Relaxed structures: In0.4375Ga0.5625As0.625P0.375/In0.5Al0.5P on GaAs(001)

Each layer is strained to the substrate's lattice, and an alloy is one quasirandom cell.

A superlattice of the two layers (Al12As13Ga12In24P35), relaxed in r2SCAN:
96
Lattice="7.9917 0 0 0 7.9917 0 0 0 34.6442" pbc="T T T"
In 7.945 0.011 0.746
In 4.039 0.009 0.785
Ga 4.011 3.96 0.814
In 7.982 3.978 0.78
P 2.091 3.92 2.211
P 5.903 3.911 2.224
P 6.011 0.094 2.345
As 1.978 0.075 2.351
Ga 6.01 2.043 3.666
Ga 1.985 2.091 3.719
In 5.993 5.962 3.704
In 1.994 5.903 3.769
P 7.963 2.127 5.028
As 4.029 2.022 5.13
P 7.967 5.872 5.247
As 4.017 5.989 5.357
In 7.966 0.057 6.53
Ga 4.021 0.066 6.62
Ga 7.918 3.942 6.57
Ga 4.061 3.945 6.653
As 1.979 3.898 7.929
As 2.081 0.105 8.042
P 6.002 3.968 8.019
As 5.91 0.002 8.136
Ga 5.971 2.073 9.44
Ga 2.029 2.043 9.472
Ga 5.959 5.892 9.457
In 2.027 5.959 9.5
As 7.986 2.021 10.785
As 4.01 2.114 10.901
As 7.879 5.976 10.937
As 4.102 5.865 11.059
In 4.059 0.054 12.477
In 7.926 0.065 12.458
Ga 4.015 3.922 12.535
In 7.985 3.934 12.513
P 2.097 3.88 13.934
As 1.986 0.105 14.026
P 5.903 3.873 13.953
P 6.005 0.125 14.069
Ga 6.008 2.038 15.435
In 2 5.92 15.42
In 5.993 5.963 15.381
Ga 1.989 2.069 15.466
P 7.976 2.118 16.781
As 4.019 2.011 16.893
P 7.98 5.88 16.909
As 4.008 5.999 17.027
In 7.972 0.024 18.262
Al 7.968 3.979 18.269
Al 4.013 0.028 18.352
Al 4.019 3.98 18.352
P 1.98 3.97 19.563
P 2.086 0.029 19.679
P 6.012 4.064 19.658
P 5.903 7.923 19.76
In 2.025 5.958 21.131
Al 5.973 5.962 21.106
In 2.026 2.038 21.183
In 5.972 2.031 21.179
P 7.879 5.992 22.492
P 4.117 5.879 22.588
P 0.002 1.996 22.656
P 4 2.104 22.75
Al 4.031 4.037 24.085
In 7.953 4.042 24.1
In 4.033 7.945 24.084
In 7.952 7.942 24.099
P 2.108 4.116 25.457
P 5.877 4.001 25.574
P 2 7.883 25.572
P 5.988 0 25.688
In 2.035 2.036 26.926
Al 5.96 2.031 26.933
Al 2.031 5.964 26.917
Al 5.962 5.965 26.923
P 7.991 5.882 28.169
P 7.883 2.103 28.296
P 3.998 5.994 28.28
P 4.111 1.997 28.407
Al 4.026 4.037 29.645
Al 7.957 4.038 29.642
Al 4.03 7.949 29.659
In 7.948 7.946 29.658
P 1.999 4.019 30.88
P 5.987 4.134 30.999
P 2.106 7.973 30.999
P 5.871 7.861 31.134
In 2.042 2.038 32.438
In 5.954 2.044 32.438
Al 5.952 5.948 32.535
In 2.04 5.956 32.513
P 0.002 2.005 33.88
P 7.895 5.98 33.879
P 3.998 2.107 34.022
P 4.092 5.87 34.026
